Relaxed crystal structures

Ba2Mn3P2O2 (I4/mmm), relaxed in r2SCAN+rVV10:
{"group": "I4/mmm", "cell": {"a": 4.117, "c": 19.506}, "sites": [["Ba", "4e", 0, 0, 0.4073], ["Mn", "2a", 0, 0, 0], ["Mn", "4d", 0, 0.5, 0.25], ["P", "4e", 0, 0, 0.1809], ["O", "4c", 0, 0.5, 0]]}

Sr2Mn3P3F (P4/nmm), relaxed in r2SCAN+rVV10:
{"group": "P4/nmm", "origin": 2, "cell": {"a": 3.978, "c": 21.377}, "sites": [["Sr", "2c", 0.25, 0.25, 0.8552], ["Sr", "2c", 0.25, 0.25, 0.4331], ["Mn", "2a", 0.75, 0.25, 0], ["Mn", "4f", 0.75, 0.25, 0.2902], ["P", "2c", 0.25, 0.25, 0.0643], ["P", "2c", 0.25, 0.25, 0.2256], ["P", "2c", 0.25, 0.25, 0.6446], ["F", "2b", 0.75, 0.25, 0.5]]}

Ba2Mn3As3F (P4/nmm), relaxed in r2SCAN+rVV10:
{"group": "P4/nmm", "origin": 2, "cell": {"a": 4.18, "c": 22.956}, "sites": [["Ba", "2c", 0.25, 0.25, 0.8555], ["Ba", "2c", 0.25, 0.25, 0.4317], ["Mn", "2a", 0.75, 0.25, 0], ["Mn", "4f", 0.75, 0.25, 0.2895], ["As", "2c", 0.25, 0.25, 0.0635], ["As", "2c", 0.25, 0.25, 0.2259], ["As", "2c", 0.25, 0.25, 0.6466], ["F", "2b", 0.75, 0.25, 0.5]]}

Sr2Mn3P2S2 (P4/nmm), relaxed in r2SCAN+rVV10:
{"group": "P4/nmm", "origin": 2, "cell": {"a": 4.058, "c": 23.998}, "sites": [["Sr", "2c", 0.25, 0.25, 0.8727], ["Sr", "2c", 0.25, 0.25, 0.5606], ["Mn", "2a", 0.75, 0.25, 0], ["Mn", "4f", 0.75, 0.25, 0.2568], ["P", "2c", 0.25, 0.25, 0.056], ["P", "2c", 0.25, 0.25, 0.1999], ["S", "2c", 0.25, 0.25, 0.6918], ["S", "2c", 0.25, 0.25, 0.4346]]}

Sr2Mn3As2O2 (I4/mmm), relaxed in r2SCAN+rVV10:
{"group": "I4/mmm", "cell": {"a": 4.096, "c": 18.65}, "sites": [["Sr", "4e", 0, 0, 0.4125], ["Mn", "2a", 0, 0, 0], ["Mn", "4d", 0, 0.5, 0.25], ["As", "4e", 0, 0, 0.1693], ["O", "4c", 0, 0.5, 0]]}

Ba2Mn3Sb2O2 (I4/mmm), relaxed in r2SCAN+rVV10:
{"group": "I4/mmm", "cell": {"a": 4.316, "c": 20.76}, "sites": [["Ba", "4e", 0, 0, 0.4171], ["Mn", "2a", 0, 0, 0], ["Mn", "4d", 0, 0.5, 0.25], ["Sb", "4e", 0, 0, 0.1699], ["O", "4c", 0, 0.5, 0]]}

Ba2Mn3As3F (P4/mmm), relaxed in r2SCAN+rVV10:
{"group": "P4/mmm", "cell": {"a": 4.173, "c": 46.153}, "sites": [["Ba", "1a", 0, 0, 0], ["Ba", "2h", 0.5, 0.5, 0.1441], ["Ba", "2g", 0, 0, 0.2881], ["Ba", "2h", 0.5, 0.5, 0.4311], ["Ba", "1b", 0, 0, 0.5], ["Mn", "4i", 0, 0.5, 0.0721], ["Mn", "4i", 0, 0.5, 0.2161], ["Mn", "4i", 0, 0.5, 0.3603], ["As", "2h", 0.5, 0.5, 0.0404], ["As", "2g", 0, 0, 0.1037], ["As", "2g", 0, 0, 0.1845], ["As", "2h", 0.5, 0.5, 0.2478], ["As", "2h", 0.5, 0.5, 0.3286], ["As", "2g", 0, 0, 0.3922], ["F", "4i", 0, 0.5, 0.4654]]}

Ba2Mn3As3F (P4/nmm), relaxed in r2SCAN+rVV10:
{"group": "P4/nmm", "origin": 2, "cell": {"a": 4.18, "c": 45.921}, "sites": [["Ba", "2c", 0.25, 0.25, 0.9277], ["Ba", "2c", 0.25, 0.25, 0.217], ["Ba", "2c", 0.25, 0.25, 0.6395], ["Ba", "2c", 0.25, 0.25, 0.4288], ["Mn", "2a", 0.75, 0.25, 0], ["Mn", "4f", 0.75, 0.25, 0.1447], ["Mn", "4f", 0.75, 0.25, 0.2894], ["Mn", "2b", 0.75, 0.25, 0.5], ["As", "2c", 0.25, 0.25, 0.0317], ["As", "2c", 0.25, 0.25, 0.1129], ["As", "2c", 0.25, 0.25, 0.8236], ["As", "2c", 0.25, 0.25, 0.7424], ["As", "2c", 0.25, 0.25, 0.3214], ["As", "2c", 0.25, 0.25, 0.532], ["F", "4f", 0.75, 0.25, 0.3947]]}

Ba2Mn3As3F (R-3m), relaxed in r2SCAN+rVV10:
{"group": "R-3m", "cell": {"a": 4.33, "c": 79.332}, "sites": [["Ba", "6c", 0, 0, 0.0479], ["Ba", "6c", 0, 0, 0.1439], ["Mn", "6c", 0, 0, 0.6775], ["Mn", "6c", 0, 0, 0.4184], ["Mn", "6c", 0, 0, 0.7732], ["As", "6c", 0, 0, 0.3541], ["As", "6c", 0, 0, 0.7416], ["As", "6c", 0, 0, 0.45], ["F", "6c", 0, 0, 0.8224]]}
